Relaxed surfaces of Co2FeMn (Fm-3m)

Miller indices refer to the conventional cell with roughly a = 5.6 Å. A slab's termination, or an adsorbate's site, needn't be the most stable one. Unless it was free, the lattice is the bulk crystal's, which may come from another functional.

A (110) slab (12 Co, 6 Fe and 6 Mn atoms, net moment 58.4 μB), relaxed in r2SCAN:
24
Lattice="4.0215 0 0 0 5.6873 0 0 0 24.3338" pbc="T T F"
Co 2.011 1.391 7.116
Mn 0 2.844 7.077
Co 2.011 4.296 7.116
Fe 0 0 7.265
Mn 2.011 0 9.145
Co 0 1.432 9.142
Fe 2.011 2.844 9.113
Co 0 4.256 9.142
Fe 0 0 11.166
Co 2.011 1.427 11.153
Mn 0 2.844 11.174
Co 2.011 4.261 11.153
Mn 2.011 0 13.16
Co 0 1.417 13.181
Fe 2.011 2.844 13.168
Co 0 4.27 13.181
Fe 0 0 15.22
Co 2.011 1.412 15.192
Mn 0 2.844 15.189
Co 2.011 4.275 15.192
Fe 2.011 2.844 17.069
Co 0 1.453 17.218
Co 0 4.234 17.218
Mn 2.011 0 17.256

A (100) slab (8 Co, 4 Fe and 4 Mn atoms, net moment 39.7 μB), relaxed in r2SCAN with the first 8 atoms held:
16
Lattice="4.0215 0 0 0 4.0215 0 0 0 24.2327" pbc="T T F"
Co 2.011 0 9.984
Co 0 2.011 9.984
Fe 0 0 11.405
Mn 2.011 2.011 11.405
Co 2.011 0 12.827
Co 0 2.011 12.827
Mn 0 0 14.249
Fe 2.011 2.011 14.249
Co 2.011 0 7.172
Co 0 2.011 7.172
Mn 0 0 8.536
Fe 2.011 2.011 8.531
Co 2.011 0 15.744
Co 0 2.011 15.744
Fe 0 0 16.993
Mn 2.011 2.011 17.251

A (111) slab (8 Co, 4 Fe and 4 Mn atoms, net moment 39.3 μB), relaxed in r2SCAN with the first 6 atoms held:
16
Lattice="4.0215 0 0 -2.0108 3.4827 0 0 0 26.5933" pbc="T T F"
Co 0 0 11.244
Fe 0 2.322 12.065
Co 2.011 1.161 12.886
Mn 0 0 13.707
Co 0 2.322 14.528
Fe 2.011 1.161 15.349
Mn 0 2.322 7.064
Co 2.011 1.161 8.001
Fe 0 0 8.793
Co 0 2.322 9.555
Mn 2.011 1.161 10.423
Co 0 0 16.182
Mn 0 2.322 17.006
Co 2.011 1.161 17.912
Fe 0 0 18.559
Co 0 2.322 19.358

A (331) slab (32 Co, 16 Fe and 16 Mn atoms, net moment 157.7 μB), relaxed in r2SCAN:
64
Lattice="4.0215 0 0 0 17.5294 0 0 0 24.718" pbc="T T F"
Mn 0 2.773 7.113
Co 2.011 1.305 7.505
Co 0 10.201 7.567
Fe 0 0.017 7.909
Fe 2.011 8.8 7.899
Co 0 7.434 8.103
Co 2.011 16.158 8.095
Mn 2.011 5.999 8.343
Mn 0 14.709 8.379
Co 0 4.621 8.773
Co 2.011 13.312 8.762
Fe 2.011 3.21 9.124
Fe 0 11.997 9.196
Co 2.011 10.657 9.338
Co 0 1.858 9.409
Mn 0 9.247 9.739
Mn 2.011 0.441 9.761
Co 2.011 7.851 10.054
Co 0 16.579 10.073
Fe 0 6.465 10.363
Fe 2.011 15.198 10.364
Co 2.011 5.086 10.688
Co 0 13.847 10.728
Mn 2.011 12.466 11.047
Mn 0 3.708 11.055
Co 2.011 2.31 11.374
Co 0 11.073 11.391
Fe 0 0.908 11.718
Fe 2.011 9.682 11.702
Co 0 8.304 12.023
Co 2.011 17.051 12.044
Mn 2.011 6.921 12.346
Mn 0 15.683 12.372
Co 0 5.553 12.674
Co 2.011 14.3 12.695
Fe 2.011 4.167 13
Fe 0 12.922 13.016
Co 0 2.764 13.344
Co 2.011 11.53 13.327
Mn 2.011 1.366 13.663
Mn 0 10.138 13.672
Co 2.011 8.756 13.99
Co 0 17.518 14.03
Fe 0 7.406 14.354
Fe 2.011 16.139 14.355
Co 2.011 6.025 14.645
Co 0 14.752 14.664
Mn 0 4.633 14.957
Mn 2.011 13.357 14.979
Co 2.011 3.217 15.309
Co 0 11.946 15.38
Fe 2.011 10.606 15.522
Fe 0 1.864 15.594
Co 2.011 0.453 15.945
Co 0 9.291 15.956
Mn 2.011 7.895 16.339
Mn 0 16.604 16.375
Co 0 6.445 16.623
Co 2.011 15.17 16.615
Fe 2.011 5.058 16.809
Fe 0 13.803 16.819
Co 0 3.77 17.213
Co 2.011 12.403 17.151
Mn 2.011 2.302 17.605

A (210) slab (36 Co, 18 Fe and 18 Mn atoms, net moment 179.3 μB), relaxed in r2SCAN:
72
Lattice="5.6873 0 0 0 12.7172 0 0 0 25.7254" pbc="T T F"
Co 1.429 2.255 7.222
Co 4.258 2.255 7.222
Mn 2.844 0.1 7.664
Mn 0 6.408 7.672
Fe 0 0.112 7.875
Fe 2.844 6.31 7.883
Co 1.436 4.407 8.334
Co 4.252 4.407 8.334
Co 1.394 10.885 8.353
Co 4.293 10.885 8.353
Mn 2.844 8.919 8.937
Fe 2.844 2.544 9.12
Mn 0 2.561 9.115
Fe 0 8.933 9.095
Co 1.416 7.004 9.617
Co 4.272 7.004 9.617
Co 1.432 0.654 9.681
Co 4.256 0.654 9.681
Fe 0 5.085 10.287
Mn 2.844 5.08 10.302
Fe 2.844 11.444 10.264
Mn 0 11.453 10.295
Co 1.428 9.537 10.915
Co 4.259 9.537 10.915
Co 1.424 3.187 10.98
Co 4.263 3.187 10.98
Fe 0 1.267 11.615
Mn 2.844 1.271 11.622
Mn 0 7.635 11.591
Fe 2.844 7.636 11.578
Co 1.418 5.727 12.198
Co 4.269 5.727 12.198
Co 1.425 12.076 12.225
Co 4.262 12.076 12.225
Mn 0 3.815 12.863
Fe 2.844 3.815 12.863
Fe 0 10.174 12.863
Mn 2.844 10.174 12.863
Co 1.418 1.904 13.527
Co 4.269 1.904 13.527
Co 1.425 8.272 13.501
Co 4.262 8.272 13.501
Fe 0 6.363 14.11
Mn 2.844 6.36 14.104
Mn 0 12.712 14.135
Fe 2.844 12.712 14.147
Co 1.424 4.444 14.746
Co 4.263 4.444 14.746
Co 1.428 10.81 14.811
Co 4.259 10.81 14.811
Fe 0 2.545 15.439
Mn 2.844 2.551 15.423
Mn 0 8.894 15.43
Fe 2.844 8.904 15.462
Co 1.432 6.976 16.044
Co 4.256 6.976 16.044
Co 1.416 0.626 16.108
Co 4.272 0.626 16.108
Mn 0 5.069 16.611
Fe 2.844 5.087 16.605
Fe 0 11.414 16.631
Mn 2.844 11.428 16.789
Co 1.436 3.223 17.392
Co 4.252 3.223 17.392
Co 1.394 9.462 17.372
Co 4.293 9.462 17.372
Fe 2.844 1.321 17.842
Fe 0 7.519 17.85
Mn 0 1.222 18.053
Mn 2.844 7.53 18.061
Co 1.429 5.375 18.504
Co 4.258 5.375 18.504
